Relaxed point defects in Li4GaAl3O8 (R-3m)

Each is one defect in a periodic cell, named by the atoms that it adds and removes. Nearby atoms may have rearranged, and its site needn't be the most stable one. Unless it was free, the lattice is the bulk crystal's, which may come from another functional.

One Ga vacancy (Al24Ga7Li32O64, net moment 3 μB), relaxed in r2SCAN:
127
Lattice="5.6531 9.7915 0 0 -19.583 0 0 6.5277 -9.4871" pbc="T T T"
Li 0 -13.055 -9.476
Li 1.405 -10.595 -9.485
Li 4.225 -5.71 -9.485
Li 2.82 -3.277 -9.485
Li 0 -3.203 -9.456
Li 4.248 -0.804 -9.485
Li 2.774 1.601 -9.456
Li 1.428 4.081 -9.485
Li 2.833 6.514 -9.485
Li 2.879 11.393 -9.456
O 1.456 -8.956 -8.154
O 2.831 -6.574 -8.154
O 0 -6.528 -8.155
O 1.375 -4.053 -8.154
O 0 -1.67 -8.152
O 1.446 0.835 -8.152
O 4.197 0.835 -8.154
O 2.822 3.217 -8.154
O 4.278 5.739 -8.154
O 4.207 10.627 -8.152
O 0 -11.469 -8.14
O 4.279 -4.057 -8.14
O 2.824 -1.631 -8.135
O 0 3.261 -8.135
O 1.374 5.734 -8.14
O 2.829 8.161 -8.135
Al 0 -14.687 -7.102
Al 1.413 -12.239 -7.102
Ga 0 -9.792 -7.115
Al 2.825 -9.792 -7.115
Al 1.413 -7.344 -7.128
Al 4.239 -7.342 -7.115
Al 0 -4.896 -7.128
Ga 2.827 -4.896 -7.115
Al 1.414 -2.449 -7.115
Al 4.24 -2.448 -7.102
Ga 0 0 -7.115
Al 2.828 0 -7.115
Al 1.414 2.449 -7.115
Al 4.24 2.448 -7.128
Ga 2.827 4.896 -7.115
Al 4.239 7.342 -7.115
O 0 -13.055 -6.076
O 1.456 -10.627 -6.077
O 2.829 -8.161 -6.096
O 0 -8.114 -6.091
O 1.374 -5.734 -6.091
O 4.278 -5.739 -6.077
O 0 -3.261 -6.096
O 2.822 -3.217 -6.077
O 1.446 -0.835 -6.079
O 4.197 -0.835 -6.077
O 2.824 1.631 -6.096
O 0 1.67 -6.079
O 1.375 4.053 -6.077
O 4.279 4.057 -6.091
O 2.831 6.574 -6.077
O 4.207 8.956 -6.079
Li 0 -6.528 -4.754
Li 2.774 -1.601 -4.775
Li 0 3.203 -4.775
Li 2.879 8.19 -4.775
Li 1.35 -13.835 -4.652
Li 0 -11.496 -4.652
Li 1.405 -8.988 -4.745
Li 4.239 -8.975 -4.741
Li 2.833 -6.514 -4.745
Li 1.428 -4.081 -4.745
Li 4.303 -4.044 -4.652
Li 0 -1.633 -4.741
Li 1.414 0.817 -4.741
Li 4.248 0.804 -4.745
Li 2.82 3.277 -4.745
Li 4.225 5.71 -4.745
O 0 -14.791 -3.409
O 1.503 -12.188 -3.409
O 0 -9.79 -3.403
O 2.827 -9.837 -3.406
O 1.378 -7.323 -3.408
O 4.279 -7.321 -3.406
O 0 -4.937 -3.408
O 2.825 -4.897 -3.403
O 1.452 -2.425 -3.406
O 4.15 -2.396 -3.409
O 0 0 -3.389
O 2.826 -0.045 -3.406
O 1.374 2.47 -3.406
O 4.275 2.468 -3.408
O 2.828 4.895 -3.403
O 4.201 7.367 -3.406
Al 0 -17.947 -2.364
Al 1.398 -15.478 -2.372
Al 2.797 -13.055 -2.372
Al 1.398 -10.633 -2.372
Al 4.237 -10.609 -2.364
Al 0 -8.163 -2.38
Ga 2.827 -8.16 -2.372
Al 1.417 -5.71 -2.38
Al 4.255 -5.686 -2.372
Ga 0 -3.264 -2.372
Al 2.856 -3.264 -2.372
Al 1.417 -0.818 -2.364
Al 4.255 -0.842 -2.372
Ga 2.827 1.632 -2.372
Al 4.237 4.082 -2.38
O 0 -6.528 -1.354
O 0 -16.321 -1.341
O 1.503 -13.923 -1.334
O 2.828 -11.423 -1.341
O 0 -11.32 -1.334
O 1.374 -8.998 -1.337
O 4.275 -8.996 -1.335
O 2.826 -6.483 -1.337
O 1.452 -4.103 -1.337
O 4.15 -4.131 -1.334
O 0 -1.591 -1.335
O 2.825 -1.631 -1.341
O 1.378 0.796 -1.335
O 4.279 0.794 -1.337
O 2.827 3.309 -1.337
O 4.201 5.689 -1.337
Li 0 -14.615 -0.092
Li 1.35 -12.276 -0.092
Li 4.303 -2.484 -0.092
Li 1.414 -7.344 -0.002
Li 0 -4.894 -0.002
Li 4.239 2.447 -0.002
